Relaxed structures from a DFT study of interstitial B at the Σ5 (310)[001] symmetric tilt grain boundary in fluorite CoSi2

They can include metastable forms and reference structures, such as a clean host or a free molecule. Learned potentials proposed many of the starting structures, and made any amorphous part.

A slab (BCo58Si116, net moment 1.5 μB), relaxed in r2SCAN with the first 30 atoms held:
175
Lattice="10.6311 0 0 0 8.4046 0 0 0 37.41" pbc="T T F"
Co 8.067 4.074 16.045
Si 1.344 8.139 16.164
Si 9.346 8.125 16.172
Si 1.404 2.187 16.713
Si 9.239 2.201 16.705
Co 5.44 6.574 16.734
Si 6.723 2.365 16.77
Si 3.931 2.54 16.78
Co 0.066 6.302 16.896
Co 10.599 3.744 17.556
Si 6.369 4.648 17.812
Co 4.032 4.795 17.834
Si 8.862 5.316 17.937
Co 2.718 0.79 18.036
Si 1.79 5.16 17.973
Si 3.649 7.077 18.015
Si 7.239 7.159 17.986
Co 8.003 0.861 18.071
Si 0.05 6.97 18.975
Si 9.291 2.719 19.149
Si 6.713 2.516 19.182
Si 1.285 2.681 19.154
Si 3.923 2.696 19.159
Co 5.461 6.512 19.225
Co 7.825 4.416 19.842
Si 6.624 0.042 19.986
Si 4.031 0.055 19.976
Si 9.226 0.244 19.969
Si 1.411 0.268 19.961
Co 2.617 4.339 19.97
Si 0.012 1.47 6.496
Co 5.323 1.53 6.802
Si 9.249 5.813 6.831
Si 1.188 5.692 6.852
Si 3.861 5.776 6.88
B 6.815 5.664 7.352
Co 2.619 4.11 7.537
Co 7.939 4.187 7.546
Si 1.411 8.207 7.578
Si 9.204 8.238 7.564
Si 3.973 8.299 7.558
Si 6.697 8.314 7.593
Co 5.414 6.561 8.226
Si 1.315 2.389 8.418
Si 3.973 2.436 8.382
Si 6.655 2.444 8.379
Si 9.305 2.417 8.411
Co 10.608 6.655 8.484
Si 3.99 4.906 9.234
Co 2.673 0.709 9.252
Co 7.969 0.745 9.282
Si 1.331 4.926 9.266
Si 6.632 4.881 9.307
Si 9.295 4.93 9.261
Si 4.035 7.435 10.05
Co 5.302 3.248 10.105
Co 0.001 3.256 10.085
Si 1.343 7.454 10.119
Si 6.632 7.455 10.077
Si 9.276 7.464 10.138
Si 1.326 1.556 10.92
Si 3.986 1.561 10.924
Si 6.637 1.576 10.94
Si 9.312 1.571 10.942
Co 2.704 5.776 10.918
Co 7.934 5.765 10.941
Si 1.353 4.079 11.756
Si 3.984 4.074 11.799
Si 6.628 4.075 11.804
Si 9.277 4.069 11.758
Co 0.01 8.277 11.794
Co 5.315 8.27 11.77
Co 2.658 2.379 12.609
Co 7.961 2.398 12.63
Si 1.353 6.594 12.625
Si 9.295 6.6 12.619
Si 3.987 6.598 12.663
Si 6.648 6.604 12.661
Si 1.357 0.687 13.448
Si 9.295 0.717 13.43
Co 10.618 4.896 13.411
Si 4.01 0.726 13.475
Si 6.624 0.728 13.466
Co 5.305 4.904 13.51
Si 1.276 3.175 14.25
Si 9.326 3.196 14.279
Si 3.923 3.254 14.292
Si 6.68 3.257 14.31
Co 8.012 7.483 14.347
Co 2.673 7.459 14.368
Si 1.321 5.764 15.049
Si 6.72 5.723 15.086
Si 9.321 5.745 15.104
Co 10.626 1.394 15.157
Co 5.308 1.633 15.223
Si 3.957 5.674 15.24
Si 6.649 8.329 15.945
Co 2.458 4.05 15.962
Si 4.022 8.329 15.98
Co 5.304 1.787 20.725
Co 10.595 1.866 20.807
Si 1.343 6.004 20.831
Si 9.252 6.011 20.798
Si 3.96 5.982 20.88
Si 6.672 6.018 21.014
Si 9.229 3.545 21.624
Co 2.646 7.728 21.644
Si 1.321 3.53 21.663
Si 3.978 3.489 21.664
Si 6.601 3.497 21.658
Co 7.99 7.737 21.681
Si 1.309 1.005 22.491
Si 3.985 0.997 22.504
Si 6.614 0.993 22.511
Si 9.291 1.024 22.507
Co 10.588 5.203 22.468
Co 5.29 5.163 22.565
Co 2.65 2.677 23.328
Co 7.937 2.689 23.322
Si 1.319 6.87 23.339
Si 3.961 6.873 23.354
Si 6.623 6.886 23.379
Si 9.28 6.878 23.367
Co 5.293 0.154 24.202
Co 10.616 0.159 24.159
Si 3.959 4.335 24.221
Si 6.621 4.341 24.232
Si 1.303 4.363 24.171
Si 9.281 4.356 24.179
Si 1.31 1.843 24.989
Si 9.273 1.843 25.01
Si 3.982 1.857 25.027
Si 6.615 1.854 25.036
Co 7.934 6.031 25.048
Co 2.648 6.024 25.055
Si 1.357 7.763 25.808
Si 9.239 7.757 25.817
Co 5.294 3.547 25.937
Co 10.622 3.508 25.879
Si 3.973 7.72 25.892
Si 6.587 7.698 25.916
Co 2.644 1.032 26.689
Co 7.925 0.999 26.708
Si 1.308 5.205 26.722
Si 9.295 5.204 26.677
Si 3.903 5.182 26.777
Si 6.67 5.193 26.771
Co 10.626 6.972 27.404
Si 9.303 2.638 27.535
Si 1.286 2.66 27.563
Si 3.955 2.694 27.564
Si 6.65 2.716 27.612
Co 5.243 6.834 27.668
Si 1.265 0.211 28.345
Si 6.637 0.118 28.397
Si 3.932 0.202 28.386
Si 9.239 0.172 28.419
Co 8.121 4.362 28.448
Co 2.523 4.35 28.566
Si 9.393 6.151 29.03
Si 1.229 6.143 29.167
Co 5.305 1.801 29.271
Co 10.578 1.846 29.3
Si 6.544 5.894 29.251
Si 3.789 6.162 29.255
Si 4.199 3.628 29.943
Co 10.581 4.326 30.049
Co 2.515 7.828 30.049
Si 8.759 2.902 30.141
Co 7.923 7.54 30.076
Si 1.772 2.871 30.151
Co 6.561 3.64 30.222
Si 6.992 1.158 30.643
Si 3.637 1.241 30.692
Si 8.255 5.232 30.915

A slab (BCo58Si116, net moment 1.6 μB), relaxed in r2SCAN with the first 30 atoms held:
175
Lattice="10.6311 0 0 0 8.4046 0 0 0 37.41" pbc="T T F"
Co 8.067 4.074 16.045
Si 1.344 8.139 16.164
Si 9.346 8.125 16.172
Si 1.404 2.187 16.713
Si 9.239 2.201 16.705
Co 5.44 6.574 16.734
Si 6.723 2.365 16.77
Si 3.931 2.54 16.78
Co 0.066 6.302 16.896
Co 10.599 3.744 17.556
Si 6.369 4.648 17.812
Co 4.032 4.795 17.834
Si 8.862 5.316 17.937
Co 2.718 0.79 18.036
Si 1.79 5.16 17.973
Si 3.649 7.077 18.015
Si 7.239 7.159 17.986
Co 8.003 0.861 18.071
Si 0.05 6.97 18.975
Si 9.291 2.719 19.149
Si 6.713 2.516 19.182
Si 1.285 2.681 19.154
Si 3.923 2.696 19.159
Co 5.461 6.512 19.225
Co 7.825 4.416 19.842
Si 6.624 0.042 19.986
Si 4.031 0.055 19.976
Si 9.226 0.244 19.969
Si 1.411 0.268 19.961
Co 2.617 4.339 19.97
Si 9.395 2.687 6.115
Co 5.341 1.573 6.791
Si 1.227 5.836 6.848
Si 9.424 5.752 6.835
Si 3.933 5.695 6.86
B 10.55 1.328 7.005
Co 8.155 3.941 7.434
Co 2.581 4.138 7.551
Si 9.21 8.201 7.617
Si 1.288 8.256 7.572
Si 4.001 8.369 7.597
Si 6.67 8.369 7.653
Co 5.307 6.641 8.272
Si 1.283 2.396 8.385
Si 6.674 2.435 8.4
Si 3.959 2.474 8.356
Si 9.307 2.346 8.545
Co 10.592 6.639 8.608
Si 6.669 4.931 9.093
Co 2.651 0.736 9.214
Si 3.985 4.924 9.23
Si 9.267 4.886 9.241
Si 1.331 4.929 9.276
Co 7.96 0.726 9.355
Si 4.012 7.449 10.041
Co 0.008 3.245 10.112
Co 5.32 3.272 10.072
Si 6.606 7.41 10.062
Si 1.379 7.474 10.137
Si 9.247 7.46 10.187
Si 1.339 1.556 10.932
Si 3.989 1.574 10.892
Co 7.917 5.735 10.91
Co 2.711 5.779 10.931
Si 6.612 1.589 10.959
Si 9.32 1.557 11.001
Si 1.365 4.08 11.765
Si 3.995 4.07 11.78
Si 6.622 4.071 11.776
Si 9.273 4.07 11.761
Co 0.022 8.271 11.802
Co 5.3 8.271 11.764
Co 2.674 2.376 12.605
Co 7.957 2.4 12.638
Si 1.359 6.588 12.633
Si 6.647 6.602 12.642
Si 9.281 6.584 12.611
Si 3.989 6.598 12.675
Si 9.293 0.711 13.441
Co 10.617 4.894 13.415
Si 1.368 0.692 13.456
Si 4.011 0.725 13.479
Si 6.618 0.723 13.464
Co 5.307 4.903 13.499
Si 1.282 3.171 14.246
Si 9.325 3.196 14.284
Si 3.93 3.254 14.29
Si 6.678 3.26 14.31
Co 8.011 7.475 14.341
Co 2.674 7.457 14.375
Si 6.715 5.72 15.081
Si 9.321 5.743 15.105
Si 1.322 5.761 15.055
Co 10.626 1.393 15.155
Co 5.31 1.633 15.225
Si 3.961 5.671 15.237
Si 6.651 8.326 15.944
Co 2.462 4.047 15.96
Si 4.024 8.33 15.982
Co 5.304 1.787 20.725
Co 10.595 1.866 20.807
Si 1.344 6.004 20.831
Si 9.252 6.011 20.798
Si 3.96 5.982 20.881
Si 6.672 6.018 21.014
Si 9.229 3.546 21.624
Co 2.646 7.728 21.644
Si 1.321 3.53 21.664
Si 3.979 3.489 21.664
Si 6.601 3.497 21.658
Co 7.99 7.737 21.681
Si 1.31 1.005 22.491
Si 3.985 0.998 22.504
Si 6.614 0.993 22.511
Si 9.291 1.024 22.508
Co 10.588 5.203 22.468
Co 5.29 5.163 22.566
Co 2.651 2.677 23.328
Co 7.938 2.69 23.322
Si 1.319 6.87 23.339
Si 3.961 6.874 23.354
Si 6.624 6.886 23.379
Si 9.28 6.878 23.367
Co 5.294 0.155 24.202
Co 10.617 0.16 24.159
Si 3.959 4.335 24.221
Si 6.622 4.341 24.232
Si 1.303 4.363 24.171
Si 9.282 4.357 24.179
Si 1.31 1.843 24.989
Si 9.273 1.843 25.01
Si 3.982 1.857 25.027
Si 6.615 1.854 25.036
Co 7.934 6.032 25.048
Co 2.648 6.025 25.055
Si 1.358 7.763 25.808
Si 9.239 7.758 25.817
Co 5.295 3.548 25.937
Co 10.623 3.508 25.879
Si 3.974 7.72 25.892
Si 6.587 7.699 25.916
Co 2.644 1.032 26.689
Co 7.925 0.999 26.708
Si 1.308 5.205 26.722
Si 9.295 5.205 26.677
Si 3.903 5.183 26.776
Si 6.671 5.194 26.771
Co 10.626 6.972 27.404
Si 9.303 2.639 27.535
Si 1.286 2.661 27.563
Si 3.955 2.695 27.564
Si 6.65 2.716 27.612
Co 5.243 6.834 27.667
Si 1.266 0.211 28.345
Si 6.637 0.119 28.397
Si 3.932 0.202 28.386
Si 9.239 0.173 28.42
Co 8.121 4.363 28.449
Co 2.523 4.35 28.565
Si 9.394 6.152 29.03
Si 1.229 6.143 29.167
Co 5.305 1.801 29.271
Co 10.579 1.846 29.299
Si 6.543 5.894 29.251
Si 3.791 6.162 29.255
Si 4.199 3.629 29.944
Co 10.581 4.327 30.049
Co 2.517 7.827 30.05
Si 8.759 2.903 30.141
Co 7.922 7.54 30.076
Si 1.772 2.872 30.152
Co 6.561 3.639 30.223
Si 6.991 1.158 30.643
Si 3.636 1.241 30.692
Si 8.254 5.232 30.915

A slab (BCo58Si116, net moment 1.6 μB), relaxed in r2SCAN with the first 30 atoms held:
175
Lattice="10.6311 0 0 0 8.4046 0 0 0 37.41" pbc="T T F"
Co 8.067 4.074 16.045
Si 1.344 8.139 16.164
Si 9.346 8.125 16.172
Si 1.404 2.187 16.713
Si 9.239 2.201 16.705
Co 5.44 6.574 16.734
Si 6.723 2.365 16.77
Si 3.931 2.54 16.78
Co 0.066 6.302 16.896
Co 10.599 3.744 17.556
Si 6.369 4.648 17.812
Co 4.032 4.795 17.834
Si 8.862 5.316 17.937
Co 2.718 0.79 18.036
Si 1.79 5.16 17.973
Si 3.649 7.077 18.015
Si 7.239 7.159 17.986
Co 8.003 0.861 18.071
Si 0.05 6.97 18.975
Si 9.291 2.719 19.149
Si 6.713 2.516 19.182
Si 1.285 2.681 19.154
Si 3.923 2.696 19.159
Co 5.461 6.512 19.225
Co 7.825 4.416 19.842
Si 6.624 0.042 19.986
Si 4.031 0.055 19.976
Si 9.226 0.244 19.969
Si 1.411 0.268 19.961
Co 2.617 4.339 19.97
Si 10.623 1.451 6.503
Co 5.287 1.533 6.809
Si 9.371 5.75 6.824
Si 1.227 5.724 6.862
Si 3.936 5.68 6.882
Co 2.614 4.084 7.545
Co 7.977 4.1 7.561
Si 1.393 8.197 7.587
Si 9.22 8.179 7.566
Si 3.965 8.306 7.596
Si 6.634 8.349 7.654
Co 5.323 6.604 8.299
Si 1.301 2.383 8.418
Si 3.968 2.436 8.4
Si 6.643 2.422 8.401
Si 9.284 2.43 8.397
Co 0 6.637 8.54
Si 3.979 4.899 9.248
Si 6.645 4.932 9.205
Si 9.268 4.924 9.246
Co 2.662 0.712 9.265
Co 7.988 0.727 9.275
Si 1.341 4.91 9.271
Co 5.308 3.254 10.104
Co 10.616 3.251 10.077
Si 4.024 7.426 10.056
Si 6.633 7.428 10.065
Si 1.349 7.46 10.143
Si 9.289 7.468 10.154
Si 1.318 1.562 10.93
Si 3.994 1.557 10.922
Si 6.642 1.575 10.929
Si 9.314 1.562 10.945
Co 2.695 5.77 10.935
Co 7.941 5.765 10.936
Si 1.345 4.071 11.759
Si 3.99 4.078 11.795
Si 6.628 4.087 11.775
Si 9.278 4.071 11.752
Co 0.016 8.284 11.82
Co 5.321 8.27 11.762
Co 2.665 2.381 12.606
Co 7.961 2.402 12.621
Si 1.354 6.593 12.634
Si 9.294 6.6 12.62
Si 3.992 6.599 12.668
Si 6.652 6.604 12.656
Si 9.287 0.722 13.433
Co 10.616 4.896 13.412
Si 1.371 0.693 13.461
Si 4.014 0.725 13.472
Si 6.625 0.729 13.463
Co 5.31 4.906 13.507
Si 1.278 3.176 14.248
Si 9.323 3.198 14.279
Si 3.928 3.255 14.291
Si 6.683 3.259 14.304
Co 8.012 7.484 14.347
Co 2.679 7.458 14.373
Si 6.72 5.722 15.085
Si 9.321 5.747 15.105
Si 1.323 5.762 15.054
Co 10.624 1.396 15.155
Co 5.31 1.635 15.222
Si 3.959 5.67 15.24
Si 6.65 8.329 15.946
Co 2.46 4.046 15.96
Si 4.025 8.332 15.982
Co 5.302 1.79 20.724
Co 10.597 1.863 20.808
Si 1.343 6.004 20.831
Si 9.252 6.011 20.798
Si 3.96 5.982 20.879
Si 6.675 6.021 21.014
Si 9.235 3.545 21.617
Co 2.641 7.73 21.64
Si 1.319 3.53 21.666
Si 3.973 3.489 21.672
Si 6.604 3.497 21.656
Co 7.996 7.734 21.686
Si 1.301 1 22.502
Si 3.973 1.006 22.494
Si 6.625 0.996 22.494
Si 9.307 1.012 22.519
Co 10.585 5.202 22.465
Co 5.295 5.163 22.563
Co 2.635 2.674 23.34
Co 7.955 2.687 23.314
Si 1.298 6.883 23.33
Si 3.967 6.88 23.336
Si 6.646 6.877 23.39
Si 9.283 6.879 23.383
Co 5.3 0.164 24.165
Co 10.617 0.158 24.192
Si 3.949 4.342 24.216
Si 6.64 4.348 24.21
Si 1.288 4.362 24.183
Si 9.29 4.352 24.181
Si 1.299 1.848 25.021
Si 3.97 1.843 25.031
Si 6.633 1.835 25.005
Si 9.279 1.845 25.02
Co 2.623 6.053 25.009
Co 7.967 6.011 25.086
Si 3.958 7.73 25.837
Co 5.32 3.529 25.895
Co 10.592 3.528 25.913
Si 1.308 7.734 25.886
Si 6.634 7.738 25.852
Si 9.279 7.742 25.876
Co 2.634 0.998 26.712
Co 7.948 1.014 26.718
Si 1.286 5.247 26.685
Si 3.983 5.248 26.682
Si 6.654 5.18 26.757
Si 9.246 5.168 26.784
Si 3.965 2.675 27.531
Si 6.607 2.678 27.534
Co 5.307 6.936 27.534
Co 10.593 6.913 27.547
Si 1.296 2.636 27.563
Si 9.303 2.664 27.579
Co 2.637 4.369 28.255
Si 3.945 0.16 28.384
Si 6.627 0.204 28.405
Si 1.312 0.185 28.456
Si 9.255 0.197 28.453
Co 7.95 4.248 28.637
Si 6.594 6.145 29.119
Si 9.306 6.106 29.156
Co 10.591 1.877 29.302
Co 5.226 1.95 29.337
Si 1.188 5.887 29.274
Si 4.042 5.931 29.259
B 6.868 2.902 29.665
Si 1.429 3.457 29.954
Si 3.75 3.494 30.086
Co 2.631 7.578 30.059
Co 7.903 7.642 30.079
Si 8.742 2.553 30.328
Co 5.798 4.429 30.289
Co 10.051 4.347 30.38
Si 3.881 0.879 30.749
Si 6.777 1.076 30.805
Si 7.946 5.297 30.995

A slab (BCo58Si116, net moment 3 μB), relaxed in r2SCAN with the first 30 atoms held:
175
Lattice="10.6311 0 0 0 8.4046 0 0 0 37.41" pbc="T T F"
Co 8.067 4.074 16.045
Si 1.344 8.139 16.164
Si 9.346 8.125 16.172
Si 1.404 2.187 16.713
Si 9.239 2.201 16.705
Co 5.44 6.574 16.734
Si 6.723 2.365 16.77
Si 3.931 2.54 16.78
Co 0.066 6.302 16.896
Co 10.599 3.744 17.556
Si 6.369 4.648 17.812
Co 4.032 4.795 17.834
Si 8.862 5.316 17.937
Co 2.718 0.79 18.036
Si 1.79 5.16 17.973
Si 3.649 7.077 18.015
Si 7.239 7.159 17.986
Co 8.003 0.861 18.071
Si 0.05 6.97 18.975
Si 9.291 2.719 19.149
Si 6.713 2.516 19.182
Si 1.285 2.681 19.154
Si 3.923 2.696 19.159
Co 5.461 6.512 19.225
Co 7.825 4.416 19.842
Si 6.624 0.042 19.986
Si 4.031 0.055 19.976
Si 9.226 0.244 19.969
Si 1.411 0.268 19.961
Co 2.617 4.339 19.97
Si 10.623 1.451 6.503
Co 5.287 1.533 6.808
Si 9.371 5.75 6.824
Si 1.227 5.724 6.863
Si 3.936 5.68 6.882
Co 2.613 4.083 7.545
Co 7.977 4.1 7.561
Si 1.392 8.197 7.587
Si 9.22 8.179 7.566
Si 3.965 8.306 7.597
Si 6.634 8.349 7.654
Co 5.323 6.604 8.299
Si 1.301 2.383 8.418
Si 3.968 2.435 8.4
Si 6.642 2.421 8.401
Si 9.284 2.43 8.398
Co -0.001 6.636 8.54
Si 3.979 4.898 9.248
Si 6.645 4.932 9.205
Si 9.268 4.924 9.246
Co 2.662 0.712 9.265
Co 7.988 0.727 9.275
Si 1.341 4.91 9.271
Co 5.308 3.253 10.104
Co 10.616 3.25 10.077
Si 4.024 7.426 10.056
Si 6.633 7.428 10.065
Si 1.349 7.46 10.143
Si 9.289 7.467 10.154
Si 1.318 1.562 10.93
Si 3.993 1.557 10.922
Si 6.642 1.575 10.928
Si 9.314 1.562 10.945
Co 2.695 5.77 10.935
Co 7.941 5.765 10.937
Si 1.345 4.071 11.759
Si 3.99 4.077 11.795
Si 6.628 4.087 11.775
Si 9.278 4.07 11.752
Co 0.015 8.284 11.821
Co 5.321 8.269 11.762
Co 2.665 2.381 12.606
Co 7.961 2.401 12.62
Si 1.354 6.593 12.634
Si 9.294 6.599 12.62
Si 3.992 6.599 12.668
Si 6.652 6.604 12.656
Si 9.287 0.722 13.434
Co 10.615 4.896 13.412
Si 1.37 0.692 13.461
Si 4.014 0.725 13.472
Si 6.625 0.729 13.463
Co 5.31 4.905 13.507
Si 1.278 3.176 14.248
Si 9.322 3.198 14.279
Si 3.928 3.255 14.292
Si 6.683 3.259 14.304
Co 8.012 7.484 14.347
Co 2.679 7.458 14.373
Si 6.72 5.722 15.085
Si 9.321 5.746 15.105
Si 1.323 5.762 15.054
Co 10.623 1.396 15.156
Co 5.31 1.634 15.222
Si 3.96 5.67 15.24
Si 6.65 8.329 15.946
Co 2.46 4.046 15.96
Si 4.025 8.332 15.982
Co 5.304 1.787 20.726
Co 10.595 1.866 20.807
Si 1.343 6.004 20.831
Si 9.251 6.01 20.797
Si 3.961 5.982 20.881
Si 6.671 6.019 21.014
Si 9.227 3.545 21.625
Co 2.646 7.725 21.647
Si 1.32 3.53 21.66
Si 3.979 3.49 21.663
Si 6.601 3.498 21.66
Co 7.989 7.737 21.681
Si 1.306 1.002 22.489
Si 3.986 0.996 22.503
Si 6.613 0.992 22.512
Si 9.288 1.025 22.503
Co 10.586 5.202 22.467
Co 5.29 5.165 22.567
Co 2.648 2.677 23.324
Co 7.937 2.687 23.326
Si 1.319 6.867 23.341
Si 3.958 6.872 23.362
Si 6.621 6.889 23.38
Si 9.278 6.875 23.364
Co 5.293 0.155 24.203
Co 10.607 0.158 24.155
Si 3.954 4.337 24.209
Si 6.626 4.343 24.228
Si 1.303 4.366 24.168
Si 9.283 4.357 24.184
Si 1.296 1.845 24.968
Si 9.274 1.846 25.011
Si 3.981 1.859 25.023
Si 6.614 1.855 25.049
Co 7.935 6.036 25.045
Co 2.646 6.016 25.072
Si 1.341 7.749 25.799
Si 9.241 7.754 25.822
Co 0.005 3.511 25.88
Co 5.288 3.563 25.924
Si 3.97 7.722 25.895
Si 6.586 7.7 25.926
Co 2.609 1.03 26.662
Co 7.94 1.001 26.72
Si 9.293 5.197 26.676
Si 1.316 5.19 26.756
Si 3.899 5.178 26.791
Si 6.672 5.194 26.765
Co 10.622 6.944 27.4
Si 9.313 2.641 27.523
Si 3.927 2.689 27.521
Si 1.298 2.677 27.574
Si 6.652 2.733 27.613
Co 5.239 6.822 27.669
Si 1.232 0.206 28.311
Si 6.651 0.104 28.401
Si 9.245 0.145 28.427
Si 3.895 0.198 28.361
Co 8.123 4.356 28.434
Co 2.551 4.346 28.653
Si 9.394 6.139 29.049
Co 5.276 1.755 29.081
Si 1.223 6.157 29.201
Co 10.574 1.837 29.275
Si 6.461 5.781 29.263
Si 3.762 6.211 29.256
Si 4.303 3.66 29.92
Co 2.509 7.896 30.002
Si 8.728 2.846 30.103
Co 10.557 4.308 30.075
Co 7.869 7.481 30.103
Si 1.767 2.791 30.15
Co 6.54 3.618 30.215
Si 6.941 1.211 30.739
Si 3.601 1.28 30.905
Si 8.204 5.163 30.889
B 5.286 2.258 31.084
